Relaxed structures: F-43m CuI(110) on R-3m CuGaO2(01-12)

2 cells of CuI(110) on 3 of CuGaO2(01-12), with [001] along [01-1-1]; the film is strained by +4.9% and −0.1% in the plane and −1.4% along its normal. The learned potential PET-MAD placed the film on the substrate, for up to three pairs of terminations. DFT then relaxed up to 6 Å on each side of the interface, with the rest of the substrate held and the rest of the film rigid, and the same atoms of each slab alone.

The interface (45 Cu, 27 Ga, 18 I and 54 O atoms), relaxed in r2SCAN+rVV10:
144
Lattice="0 5.9763 0 -8.8799 0 0 0 0 53.76" pbc="T T F"
O -5.921 1.851 7.247
O -2.961 1.851 7.247
O -0.001 1.851 7.247
Cu -8.879 0.082 7.816
Cu -5.919 0.082 7.816
Cu -2.959 0.082 7.816
Ga -7.401 2.864 7.834
Ga -4.441 2.864 7.834
Ga -1.481 2.864 7.834
O -5.919 4.229 8.201
O -2.959 4.229 8.201
O 0.001 4.229 8.201
O -7.399 2.615 9.751
O -4.439 2.615 9.751
O -1.479 2.615 9.751
Ga -5.92 3.848 10.185
Ga -2.96 3.848 10.185
Ga 0 3.848 10.185
Cu -7.397 0.838 10.252
Cu -4.437 0.838 10.252
Cu -1.477 0.838 10.252
O -7.399 5.037 10.725
O -4.439 5.037 10.725
O -1.479 5.037 10.725
O -5.92 3.352 12.124
O -2.96 3.352 12.124
O 0 3.352 12.124
Cu -5.92 1.578 12.653
Cu -2.96 1.578 12.653
Cu 0 1.578 12.653
Ga -7.4 4.566 12.653
Ga -4.44 4.566 12.653
Ga -1.48 4.566 12.653
O -5.92 5.78 13.183
O -2.96 5.78 13.183
O 0 5.78 13.183
O -7.4 4.085 14.58
O -4.44 4.085 14.58
O -1.48 4.085 14.58
Cu -7.4 2.311 15.11
Cu -4.44 2.311 15.11
Cu -1.48 2.311 15.11
Ga -5.92 5.299 15.11
Ga -2.96 5.299 15.11
Ga 0 5.299 15.11
O -7.4 0.537 15.639
O -4.44 0.537 15.639
O -1.48 0.537 15.639
O -5.92 4.818 17.037
O -2.96 4.818 17.037
O 0 4.818 17.037
Ga -7.4 0.056 17.566
Ga -4.44 0.056 17.566
Ga -1.48 0.056 17.566
Cu -5.92 3.044 17.566
Cu -2.96 3.044 17.566
Cu 0 3.044 17.566
O -5.92 1.27 18.095
O -2.96 1.27 18.095
O 0 1.27 18.095
O -7.4 5.551 19.493
O -4.44 5.551 19.493
O -1.48 5.551 19.493
Ga -5.92 0.789 20.022
Ga -2.96 0.789 20.022
Ga 0 0.789 20.022
Cu -7.4 3.777 20.022
Cu -4.44 3.777 20.022
Cu -1.48 3.777 20.022
O -7.4 2.003 20.552
O -4.44 2.003 20.552
O -1.48 2.003 20.552
O -5.92 0.308 21.949
O -2.96 0.308 21.949
O 0 0.308 21.949
Ga -7.4 1.522 22.479
Ga -4.44 1.522 22.479
Ga -1.48 1.522 22.479
Cu -5.92 4.51 22.479
Cu -2.96 4.51 22.479
Cu 0 4.51 22.479
O -5.927 2.734 22.999
O -2.953 2.734 22.999
O 0 2.736 23.007
O -7.409 1.046 24.409
O -4.441 1.048 24.385
O -1.472 1.047 24.408
Ga -5.925 2.248 24.927
Ga -2.957 2.247 24.926
Ga -0.001 2.264 24.945
Cu -7.411 5.251 24.933
Cu -4.441 5.256 24.89
Cu -1.47 5.252 24.932
O -7.406 3.474 25.448
O -4.441 3.482 25.376
O -1.476 3.475 25.446
O -5.892 1.78 26.842
O -2.99 1.78 26.841
O -0.002 1.809 26.909
Cu -0.003 5.933 27.247
Ga -4.442 3.122 27.283
Cu -5.826 5.926 27.323
Cu -3.058 5.926 27.323
Ga -7.379 3.081 27.38
Ga -1.505 3.081 27.377
O -5.902 4.148 27.904
O -2.982 4.148 27.903
O -0.003 4.174 27.972
Cu -4.452 0.146 29.637
Cu -0.014 5.409 29.673
I -6.834 1.2 29.917
I -2.073 1.198 29.92
I -4.46 4.252 31.673
Cu -6.644 2.841 31.949
I -0.02 4.171 31.926
Cu -2.277 2.842 31.95
Cu -4.466 5.698 33.855
Cu -0.027 5.829 33.949
I -6.656 1.198 33.962
I -2.277 1.198 33.962
Cu -6.69 2.792 36.013
Cu -2.25 2.792 36.013
I -4.469 4.214 36.013
I -0.029 4.214 36.013
I -6.689 1.226 38.101
I -2.249 1.226 38.101
Cu -4.47 5.78 38.1
Cu -0.03 5.78 38.1
Cu -6.69 2.792 40.188
Cu -2.25 2.792 40.188
I -4.469 4.214 40.188
I -0.029 4.214 40.188
I -6.684 1.165 42.217
I -2.244 1.165 42.217
Cu -4.462 5.75 42.373
Cu -0.022 5.75 42.373
I -4.455 4.063 44.329
I -0.015 4.063 44.329
Cu -6.667 2.573 44.411
Cu -2.227 2.573 44.411
Cu -4.476 0.397 45.451
Cu -0.036 0.397 45.451
I -6.695 1.124 46.509
I -2.255 1.124 46.509

The strained slab of F-43m CuI(110) alone (18 Cu and 18 I atoms), relaxed in r2SCAN+rVV10:
36
Lattice="0 5.9763 0 -8.8799 0 0 0 0 30.24" pbc="T T F"
I -2.508 1.012 6.745
I -6.952 1.007 6.752
Cu -4.76 0.368 7.928
Cu -0.33 0.36 7.938
Cu -6.288 2.396 8.764
Cu -1.842 2.385 8.767
I -8.723 3.975 8.874
I -4.285 3.979 8.868
Cu -4.514 5.712 10.745
Cu -0.071 5.72 10.739
I -6.702 1.119 10.999
I -2.262 1.117 11.001
Cu -6.703 2.783 12.999
Cu -2.263 2.783 12.999
I -4.482 4.205 13
I -0.042 4.205 13
I -6.702 1.216 15.087
I -2.262 1.216 15.087
Cu -4.483 5.771 15.087
Cu -0.043 5.771 15.087
Cu -6.703 2.783 17.174
Cu -2.263 2.783 17.174
I -4.482 4.205 17.174
I -0.042 4.205 17.174
I -6.697 1.155 19.204
I -2.257 1.155 19.204
Cu -4.475 5.741 19.36
Cu -0.035 5.741 19.36
I -4.468 4.054 21.315
I -0.028 4.054 21.315
Cu -6.68 2.564 21.397
Cu -2.24 2.564 21.397
Cu -4.489 0.387 22.437
Cu -0.049 0.387 22.437
I -6.708 1.114 23.495
I -2.268 1.114 23.495
